Relaxed surfaces of Sc4Ti2Zn3Cu8Be12 (I4/mmm)

Miller indices refer to the conventional cell with roughly a = 7.9 Å, c = 11.3 Å. A slab's termination, or an adsorbate's site, needn't be the most stable one. Unless it was free, the lattice is the bulk crystal's, which may come from another functional.

A (001) slab (24 Be, 16 Cu, 8 Sc, 4 Ti and 6 Zn atoms), relaxed in r2SCAN with the first 24 atoms held:
58
Lattice="7.8262 0 0 0 7.8262 0 0 0 24.7689" pbc="T T F"
Be 1.957 1.957 10.306
Be 5.87 1.957 10.306
Be 1.957 5.87 10.306
Be 5.87 5.87 10.306
Ti 0 0 10.847
Be 2.746 0 11.11
Be 5.08 0 11.11
Be 0 2.746 11.11
Be 0 5.08 11.11
Cu 3.913 2.016 11.607
Cu 2.016 3.913 11.607
Cu 5.81 3.913 11.607
Cu 3.913 5.81 11.607
Zn 3.913 0 13.162
Sc 1.614 1.614 13.162
Sc 6.213 1.614 13.162
Zn 0 3.913 13.162
Zn 3.913 3.913 13.162
Sc 1.614 6.213 13.162
Sc 6.213 6.213 13.162
Cu 3.913 2.016 14.716
Cu 2.016 3.913 14.716
Cu 5.81 3.913 14.716
Cu 3.913 5.81 14.716
Zn 3.913 0 7.407
Zn 0 3.913 7.407
Zn 0 0 7.497
Sc 2.248 2.248 7.501
Sc 5.579 2.248 7.501
Sc 2.248 5.579 7.501
Sc 5.579 5.579 7.501
Cu 1.896 0 9.014
Cu 5.93 0 9.014
Cu 0 1.896 9.014
Cu 0 5.93 9.014
Be 3.913 1.182 9.487
Be 1.182 3.913 9.487
Be 6.645 3.913 9.487
Be 3.913 6.645 9.487
Ti 3.913 3.913 9.698
Be 2.724 0 15.176
Be 5.102 0 15.176
Be 0 2.724 15.176
Be 0 5.102 15.176
Ti 0 0 15.328
Be 1.983 1.983 16.054
Be 5.843 1.983 16.054
Be 1.983 5.843 16.054
Be 5.843 5.843 16.054
Ti 3.913 3.913 16.455
Be 3.913 1.123 16.772
Be 1.123 3.913 16.772
Be 6.704 3.913 16.772
Be 3.913 6.704 16.772
Cu 1.815 0 17.226
Cu 6.011 0 17.226
Cu 0 1.815 17.226
Cu 0 6.011 17.226

A (110) slab (24 Be, 16 Cu, 8 Sc, 4 Ti and 6 Zn atoms), relaxed in r2SCAN with the first 24 atoms held:
58
Lattice="7.9529 0 0 -0.2512 7.9489 0 0 0 24.6265" pbc="T T F"
Cu 4.034 1.929 10.301
Cu 5.901 3.856 10.301
Cu 1.801 4.093 10.301
Cu 3.668 6.019 10.301
Be 3.976 0 11.643
Sc 1.588 1.639 11.643
Ti 6.29 1.611 11.643
Be -0.126 3.974 11.643
Zn 3.851 3.974 11.643
Ti 1.411 6.338 11.643
Sc 6.114 6.31 11.643
Cu 4.034 1.929 12.984
Cu 5.901 3.856 12.984
Cu 1.801 4.093 12.984
Cu 3.668 6.019 12.984
Be 5.129 0.033 13.584
Be 7.831 2.822 13.584
Be -0.129 5.127 13.584
Be 2.573 7.916 13.584
Sc 0 0 13.925
Zn 1.925 1.987 14.41
Be 5.902 1.987 14.41
Be 1.8 5.962 14.41
Zn 5.776 5.962 14.41
Cu 6.035 0.118 7.611
Cu 7.774 1.913 7.611
Cu -0.073 6.036 7.611
Cu 1.666 7.831 7.611
Be 3.984 1.086 8.179
Be 6.742 3.932 8.179
Be 0.96 4.017 8.179
Be 3.717 6.862 8.179
Sc 3.851 3.974 8.342
Zn 1.976 2.04 8.772
Zn 5.725 5.909 8.772
Be 5.897 1.992 8.913
Be 1.804 5.957 8.913
Sc 0 0 9.541
Be 5.156 0.019 9.771
Be 7.846 2.795 9.771
Be -0.144 5.154 9.771
Be 2.546 7.93 9.771
Sc 3.851 3.974 14.915
Be 3.97 1.195 15.239
Be 6.633 3.943 15.239
Be 1.069 4.006 15.239
Be 3.732 6.754 15.239
Cu 5.899 0.083 15.851
Cu 7.805 2.051 15.851
Cu -0.103 5.898 15.851
Cu 1.803 7.866 15.851
Ti 5.539 2.339 16.948
Ti 2.163 5.61 16.948
Zn 0 0 17.103
Be 3.976 0 17.086
Be -0.126 3.974 17.086
Sc 2.264 2.337 17.199
Sc 5.437 5.612 17.199

A (101) slab (24 Be, 16 Cu, 8 Sc, 4 Ti and 6 Zn atoms), relaxed in r2SCAN with the first 22 atoms held:
58
Lattice="7.8262 0 0 -3.9131 6.9235 0 0 0 26.7943" pbc="T T F"
Cu -1.897 3.43 11.131
Cu 1.897 3.43 11.131
Cu 3.913 0.143 11.323
Be 3.913 2.36 11.813
Be 1.957 1.25 12.009
Be 5.87 1.25 12.009
Zn 0 4.712 12.009
Zn 3.913 4.712 12.009
Be 0 0.14 12.206
Cu 0 2.357 12.696
Cu -1.897 5.994 12.888
Cu 1.897 5.994 12.888
Ti 3.913 0.591 13.929
Sc 2.299 3.412 13.906
Sc 5.527 3.412 13.906
Be 1.167 0.808 14.078
Be 6.659 0.808 14.078
Be 3.913 5.744 14.132
Cu 0 4.922 14.453
Zn 0 2.5 15.238
Be -1.957 5.962 15.238
Be 1.957 5.962 15.238
Sc 1.651 1.054 7.484
Sc 6.175 1.054 7.484
Ti 3.913 4.878 7.732
Be -1.176 5.166 7.709
Be 1.176 5.166 7.709
Be 0 3.25 7.779
Cu 3.913 2.396 8.075
Zn 0 6.918 8.664
Be 1.974 3.463 8.781
Be 5.852 3.463 8.781
Cu 0 4.521 9.616
Be 2.728 1.676 9.942
Be 5.098 1.676 9.942
Be 3.913 3.69 9.925
Ti 0 1.908 10.007
Sc -2.296 6.016 10.055
Sc 2.296 6.016 10.055
Cu 0 0.071 16
Be -1.164 4.212 16.35
Be 1.164 4.212 16.35
Be 0 6.193 16.3
Sc 2.322 1.576 16.544
Sc 5.504 1.576 16.544
Ti 3.913 4.378 16.471
Cu -1.966 5.943 17.665
Cu 1.966 5.943 17.665
Cu 0 2.717 17.862
Be 0 4.886 18.125
Be -2.024 3.744 18.316
Be 2.024 3.744 18.316
Zn 0 0.339 18.409
Be 3.913 2.669 18.526
Zn 3.913 0.247 18.645
Cu 3.913 4.89 18.923
Cu 1.945 1.625 19.09
Cu 5.881 1.625 19.09

A (112) slab (36 Be, 24 Cu, 12 Sc, 6 Ti and 9 Zn atoms), relaxed in r2SCAN with the first 29 atoms held:
87
Lattice="7.9529 0 0 0 11.068 0 0 0 25.7889" pbc="T T F"
Cu 2.052 1.341 11.424
Cu 2.052 9.727 11.424
Be 0.126 0 11.543
Zn 4.102 0 11.543
Sc 4.102 3.252 11.543
Be 1.278 3.592 11.51
Be 0.126 5.534 11.543
Be 1.278 7.476 11.51
Sc 4.102 7.816 11.543
Be 6.926 3.592 11.576
Be 6.926 7.476 11.576
Cu 6.152 1.341 11.661
Cu 6.152 9.727 11.661
Be 0.129 1.942 12.695
Be 0.129 9.126 12.695
Sc 2.514 5.534 13.182
Ti 5.765 5.534 13.153
Zn 2.177 2.767 13.53
Be 6.153 2.767 13.53
Cu 0.068 4.193 13.472
Cu 0.068 6.875 13.472
Zn 2.177 8.301 13.53
Be 6.153 8.301 13.53
Cu 4.285 1.341 13.588
Cu 4.285 9.727 13.588
Sc 1.839 0 13.878
Ti 6.542 0 13.906
Be 4.224 3.592 14.364
Be 4.224 7.476 14.364
Zn 7.905 5.534 7.497
Be 3.905 0 7.631
Sc 0.09 2.181 7.57
Cu 5.8 4.246 7.559
Cu 5.8 6.822 7.559
Sc 0.09 8.887 7.57
Be 2.826 1.955 7.73
Be 5.045 1.97 7.652
Be 2.826 9.113 7.73
Be 5.045 9.098 7.652
Cu 2.039 4.231 7.767
Be 3.923 5.534 7.786
Cu 2.039 6.837 7.767
Be 3.945 3.586 8.764
Be 3.945 7.482 8.764
Ti 1.632 0 9.156
Sc 6.376 0 9.163
Cu 3.931 1.34 9.548
Zn 6.064 2.748 9.526
Be 2.015 2.751 9.544
Be 2.015 8.316 9.544
Zn 6.064 8.32 9.526
Cu 3.931 9.728 9.548
Cu 0.165 4.194 9.617
Cu 0.165 6.874 9.617
Sc 5.679 5.534 9.947
Ti 2.426 5.534 10.003
Be 0.121 1.934 10.372
Be 0.121 9.134 10.372
Cu 6.132 4.191 15.413
Cu 6.132 6.877 15.413
Be 4.214 0 15.507
Be 3.069 1.93 15.513
Be 5.385 1.949 15.466
Be 3.069 9.138 15.513
Be 5.385 9.119 15.466
Sc 0.224 2.273 15.554
Cu 2.319 4.181 15.595
Zn 0.245 5.534 15.552
Be 4.241 5.534 15.553
Cu 2.319 6.887 15.595
Sc 0.224 8.795 15.554
Be 4.236 3.579 16.715
Be 4.236 7.489 16.715
Ti 1.922 0 17.003
Sc 6.597 0 17.169
Cu 4.17 1.323 17.387
Be 2.311 2.749 17.43
Be 2.311 8.319 17.43
Cu 4.17 9.744 17.387
Zn 6.261 2.757 17.6
Cu 0.451 4.166 17.606
Cu 0.451 6.902 17.606
Zn 6.261 8.311 17.6
Ti 2.615 5.534 17.672
Sc 6.022 5.534 17.78
Be 0.443 1.98 18.118
Be 0.443 9.088 18.118

A (001) slab (48 Be, 32 Cu, 16 Sc, 8 Ti and 12 Zn atoms), relaxed in r2SCAN:
116
Lattice="7.8262 0 0 0 15.6525 0 0 0 26.3233" pbc="T T F"
Zn 3.913 0.022 7.437
Zn 0 3.957 7.4
Sc 2.257 2.3 7.511
Sc 5.57 2.3 7.511
Zn 0 0.088 7.557
Sc 2.224 5.589 7.651
Sc 5.602 5.589 7.651
Cu 0 1.948 9.008
Cu 0 6.045 9.026
Cu 0 13.744 9.049
Cu 1.932 15.573 8.979
Cu 5.894 15.573 8.979
Cu 1.84 7.852 9.087
Cu 5.987 7.852 9.087
Cu 0 9.665 9.089
Be 3.913 1.186 9.536
Be 1.175 3.929 9.478
Be 6.652 3.929 9.478
Be 3.913 6.689 9.47
Be 3.913 8.923 9.479
Be 1.11 11.717 9.559
Be 6.716 11.717 9.559
Be 3.913 14.501 9.561
Ti 3.913 3.923 9.692
Ti 3.913 11.729 9.907
Be 1.955 1.929 10.287
Be 5.871 1.929 10.287
Be 1.971 5.87 10.325
Be 5.855 5.87 10.325
Be 1.99 9.803 10.267
Be 5.836 9.803 10.267
Be 1.954 13.681 10.292
Be 5.872 13.681 10.292
Ti 0 0.01 10.926
Ti 0 7.805 10.943
Be 2.722 0.002 11.118
Be 5.105 0.002 11.118
Be 0 2.74 11.099
Be 0 5.077 11.099
Be 2.757 7.815 11.135
Be 5.069 7.815 11.135
Be 0 10.52 11.149
Be 0 12.926 11.136
Cu 3.913 2.02 11.628
Cu 2.018 3.906 11.591
Cu 5.808 3.906 11.591
Cu 3.913 5.802 11.598
Cu 3.913 9.826 11.581
Cu 2.013 11.729 11.606
Cu 5.813 11.729 11.606
Cu 3.913 13.632 11.607
Sc 1.622 1.598 13.162
Sc 6.204 1.598 13.162
Zn 0 3.896 13.162
Zn 3.913 3.921 13.162
Sc 1.625 6.204 13.162
Sc 6.201 6.204 13.162
Zn 3.913 7.831 13.162
Sc 1.608 9.423 13.162
Sc 6.218 9.423 13.162
Zn 0 11.722 13.162
Zn 3.913 11.721 13.162
Sc 1.6 14.039 13.162
Sc 6.226 14.039 13.162
Zn 3.913 15.635 13.162
Cu 3.913 2.02 14.696
Cu 2.018 3.906 14.733
Cu 5.808 3.906 14.733
Cu 3.913 5.802 14.725
Cu 3.913 9.826 14.742
Cu 2.013 11.729 14.717
Cu 5.813 11.729 14.717
Cu 3.913 13.632 14.716
Be 2.722 0.002 15.206
Be 5.105 0.002 15.206
Be 0 2.74 15.224
Be 0 5.077 15.225
Be 2.757 7.815 15.189
Be 5.069 7.815 15.189
Be 0 10.52 15.174
Be 0 12.926 15.187
Ti 0 0.01 15.397
Ti 0 7.805 15.38
Be 1.955 1.929 16.036
Be 5.871 1.929 16.036
Be 1.971 5.87 15.998
Be 5.855 5.87 15.998
Be 1.954 13.681 16.031
Be 5.872 13.681 16.031
Be 1.99 9.803 16.057
Be 5.836 9.803 16.057
Ti 3.913 11.729 16.417
Ti 3.913 3.923 16.632
Be 3.913 1.186 16.788
Be 1.175 3.929 16.845
Be 6.652 3.929 16.845
Be 3.913 8.923 16.845
Be 1.11 11.717 16.764
Be 6.716 11.717 16.764
Be 3.913 14.501 16.763
Be 3.913 6.689 16.853
Cu 1.84 7.852 17.237
Cu 5.987 7.852 17.237
Cu 0 9.665 17.234
Cu 0 1.948 17.315
Cu 0 6.045 17.297
Cu 0 13.744 17.274
Cu 1.932 15.573 17.344
Cu 5.894 15.573 17.344
Sc 2.224 5.589 18.672
Sc 5.602 5.589 18.672
Zn 0 0.088 18.766
Sc 2.257 2.3 18.812
Sc 5.57 2.3 18.812
Zn 3.913 0.022 18.886
Zn 0 3.957 18.924
